Relaxed structures: Fm-3m Ag(111) on I4/m Hf5Te4(110)

12 cells of Ag(111) on 3 of Hf5Te4(110), with [3-2-1] along [1-1-1]; the film is strained by +2.7% and −4.0% in the plane and +0.7% along its normal. The learned potential PET-MAD placed the film on the substrate, for up to three pairs of terminations. DFT then relaxed up to 6 Å on each side of the interface, with the rest of the substrate held and the rest of the film rigid, and the same atoms of each slab alone.

The interface (Ag60Hf30Te24), relaxed in r2SCAN+rVV10:
114
Lattice="-1.8867 7.5406 0 -11.3203 0 0 0 0 38.4" pbc="T T F"
Te -9.435 5.839 6.928
Te -5.662 5.839 6.928
Te -1.888 5.839 6.928
Hf -9.438 0.43 7.347
Hf -5.664 0.43 7.347
Hf -1.891 0.43 7.347
Te -11.321 2.562 7.647
Te -7.547 2.562 7.647
Te -3.774 2.562 7.647
Hf -11.32 5.094 9.031
Hf -7.547 5.094 9.031
Hf -3.773 5.094 9.031
Hf -9.438 7.534 9.54
Hf -5.664 7.534 9.54
Hf -1.891 7.534 9.54
Hf -9.434 2.426 9.899
Hf -5.66 2.426 9.899
Hf -1.887 2.426 9.899
Te -9.434 5.004 11.251
Te -5.66 5.004 11.251
Te -1.887 5.004 11.251
Hf -11.32 7.104 11.917
Hf -7.547 7.104 11.917
Hf -3.773 7.104 11.917
Te -11.32 1.761 12.026
Te -7.547 1.761 12.026
Te -3.773 1.761 12.026
Te -11.32 5.779 14.494
Te -7.547 5.779 14.494
Te -3.773 5.779 14.494
Hf -11.32 0.436 14.603
Hf -7.547 0.436 14.603
Hf -3.773 0.436 14.603
Te -9.436 2.538 15.237
Te -5.662 2.539 15.229
Te -1.889 2.536 15.231
Hf -9.432 5.106 16.605
Hf -5.657 5.108 16.603
Hf -1.886 5.101 16.591
Hf -11.327 7.537 17.023
Hf -7.551 7.54 17.024
Hf -3.771 7.538 17.026
Hf -11.332 2.48 17.413
Hf -7.545 2.481 17.409
Hf -3.783 2.473 17.407
Te -11.328 5.005 18.799
Te -7.538 5.024 18.796
Te -3.761 5.005 18.79
Te -9.437 1.831 19.476
Te -5.67 1.773 19.505
Te -1.893 1.815 19.497
Hf -9.473 7.083 19.472
Hf -5.628 7.079 19.467
Hf -1.882 7.103 19.471
Ag -7.214 5.633 21.811
Ag -4.388 5.601 21.865
Ag -9.693 0.461 22.013
Ag -10.026 5.565 22.004
Ag -1.547 5.551 22.021
Ag -6.868 0.542 22.143
Ag -1.218 0.494 22.074
Ag -11.309 3.059 22.11
Ag -8.496 3.096 22.099
Ag -5.66 3.133 22.095
Ag -2.812 3.088 22.095
Ag -4.053 0.552 22.181
Ag -11.085 1.411 24.402
Ag -8.263 1.435 24.425
Ag -2.597 1.432 24.449
Ag -9.856 3.957 24.429
Ag -7.031 3.968 24.394
Ag -4.187 3.968 24.393
Ag -1.353 3.957 24.429
Ag -8.556 6.441 24.409
Ag -5.737 6.428 24.398
Ag -2.917 6.449 24.413
Ag -11.397 6.46 24.422
Ag -5.434 1.452 24.468
Ag -9.648 2.311 26.767
Ag -6.818 2.311 26.767
Ag -3.988 2.311 26.767
Ag -1.158 2.311 26.767
Ag -11.22 4.825 26.767
Ag -8.39 4.825 26.767
Ag -5.56 4.825 26.767
Ag -2.73 4.825 26.767
Ag -12.793 7.339 26.767
Ag -9.962 7.339 26.767
Ag -7.132 7.339 26.767
Ag -4.302 7.339 26.767
Ag -9.47 0.675 29.121
Ag -6.64 0.675 29.121
Ag -3.81 0.675 29.121
Ag -0.98 0.675 29.121
Ag -11.043 3.188 29.121
Ag -8.212 3.188 29.121
Ag -5.382 3.188 29.121
Ag -2.552 3.188 29.121
Ag -12.615 5.702 29.121
Ag -9.785 5.702 29.121
Ag -6.955 5.702 29.121
Ag -4.125 5.702 29.121
Ag -10.875 1.545 31.5
Ag -8.045 1.545 31.5
Ag -5.215 1.545 31.5
Ag -2.385 1.545 31.5
Ag -9.617 4.059 31.5
Ag -6.787 4.059 31.5
Ag -3.957 4.059 31.5
Ag -1.127 4.059 31.5
Ag -11.189 6.572 31.5
Ag -8.359 6.572 31.5
Ag -5.529 6.572 31.5
Ag -2.699 6.572 31.5

The strained slab of Fm-3m Ag(111) alone (Ag60), relaxed in r2SCAN+rVV10:
60
Lattice="-1.8867 7.5406 0 -11.3203 0 0 0 0 23.04" pbc="T T F"
Ag -9.72 0.561 6.82
Ag -6.891 0.561 6.82
Ag -4.061 0.561 6.82
Ag -1.23 0.561 6.82
Ag -11.296 3.076 6.821
Ag -8.466 3.076 6.821
Ag -5.636 3.075 6.821
Ag -2.805 3.076 6.82
Ag -10.036 5.588 6.819
Ag -7.205 5.588 6.819
Ag -4.375 5.588 6.819
Ag -1.545 5.589 6.82
Ag -11.104 1.44 9.169
Ag -8.274 1.44 9.17
Ag -5.444 1.44 9.17
Ag -2.613 1.44 9.17
Ag -9.848 3.954 9.17
Ag -7.018 3.954 9.17
Ag -4.188 3.954 9.17
Ag -1.358 3.954 9.17
Ag -11.418 6.467 9.17
Ag -8.588 6.467 9.17
Ag -5.758 6.467 9.17
Ag -2.928 6.467 9.17
Ag -9.661 2.321 11.52
Ag -6.831 2.321 11.52
Ag -4.001 2.321 11.52
Ag -1.171 2.321 11.52
Ag -11.233 4.834 11.52
Ag -8.403 4.834 11.52
Ag -5.573 4.834 11.52
Ag -2.743 4.834 11.52
Ag -12.806 7.348 11.52
Ag -9.976 7.348 11.52
Ag -7.146 7.348 11.52
Ag -4.315 7.348 11.52
Ag -9.483 0.684 13.873
Ag -6.653 0.684 13.873
Ag -3.823 0.684 13.873
Ag -0.993 0.684 13.873
Ag -11.056 3.197 13.873
Ag -8.226 3.197 13.873
Ag -5.396 3.197 13.873
Ag -2.565 3.197 13.873
Ag -12.628 5.711 13.873
Ag -9.798 5.711 13.873
Ag -6.968 5.711 13.873
Ag -4.138 5.711 13.873
Ag -10.888 1.554 16.253
Ag -8.058 1.554 16.253
Ag -5.228 1.554 16.253
Ag -2.398 1.554 16.253
Ag -9.63 4.068 16.253
Ag -6.8 4.068 16.253
Ag -3.97 4.068 16.253
Ag -1.14 4.068 16.253
Ag -11.202 6.581 16.253
Ag -8.372 6.581 16.253
Ag -5.542 6.581 16.253
Ag -2.712 6.581 16.253
